Relaxed crystal structures

Ga2TiO5 (Pnma), relaxed in r2SCAN:
{"group": "Pnma", "cell": {"a": 6.883, "b": 3.352, "c": 14.243}, "sites": [["Ga", "4c", 0.0909, 0.25, 0.0809], ["Ga", "4c", 0.2006, 0.25, 0.7401], ["Ti", "4c", 0.0979, 0.25, 0.4178], ["O", "4c", 0.2309, 0.25, 0.3104], ["O", "4c", 0.3574, 0.25, 0.4992], ["O", "4c", 0.3433, 0.25, 0.1464], ["O", "4c", 0.4117, 0.25, 0.9594], ["O", "4c", 0.4608, 0.25, 0.6812]]}

Ga2TiO5 (P21/c), no spin, relaxed in r2SCAN:
{"group": "P2_1/n", "cell": {"a": 14.542, "b": 6.847, "c": 3.513, "beta": 99.42}, "sites": [["Ga", "4e", 0.074, 0.0975, 0.3408], ["Ga", "4e", 0.7525, 0.2172, 0.1728], ["Ti", "4e", 0.4206, 0.0909, 0.2194], ["O", "4e", 0.312, 0.2202, 0.2198], ["O", "4e", 0.5017, 0.3604, 0.2621], ["O", "4e", 0.1384, 0.3416, 0.3465], ["O", "4e", 0.9574, 0.4086, 0.2344], ["O", "4e", 0.6892, 0.4704, 0.194]]}

Al2TiO5 (Pnma), relaxed in r2SCAN:
{"group": "Pnma", "cell": {"a": 6.81, "b": 3.246, "c": 14.012}, "sites": [["Al", "4c", 0.0897, 0.25, 0.0789], ["Al", "4c", 0.2076, 0.25, 0.7402], ["Ti", "4c", 0.0927, 0.25, 0.4155], ["O", "4c", 0.2314, 0.25, 0.3085], ["O", "4c", 0.3626, 0.25, 0.5024], ["O", "4c", 0.3373, 0.25, 0.1471], ["O", "4c", 0.4004, 0.25, 0.9637], ["O", "4c", 0.4639, 0.25, 0.684]]}

Ga2ZrO5 (Pnma), relaxed in r2SCAN:
{"group": "Pnma", "cell": {"a": 7.004, "b": 3.375, "c": 14.647}, "sites": [["Ga", "4c", 0.0569, 0.25, 0.0787], ["Ga", "4c", 0.1878, 0.25, 0.7513], ["Zr", "4c", 0.0543, 0.25, 0.4025], ["O", "4c", 0.3447, 0.25, 0.3396], ["O", "4c", 0.3885, 0.25, 0.5373], ["O", "4c", 0.2821, 0.25, 0.1638], ["O", "4c", 0.3844, 0.25, 0.9715], ["O", "4c", 0.4386, 0.25, 0.7947]]}

Sc2TiO5 (Pnma), relaxed in r2SCAN:
{"group": "Pnma", "cell": {"a": 7.022, "b": 3.514, "c": 14.432}, "sites": [["Sc", "4c", 0.0716, 0.25, 0.0969], ["Sc", "4c", 0.1483, 0.25, 0.7264], ["Ti", "4c", 0.128, 0.25, 0.4286], ["O", "4c", 0.288, 0.25, 0.3284], ["O", "4c", 0.353, 0.25, 0.5063], ["O", "4c", 0.3706, 0.25, 0.1486], ["O", "4c", 0.4394, 0.25, 0.9461], ["O", "4c", 0.4231, 0.25, 0.6855]]}
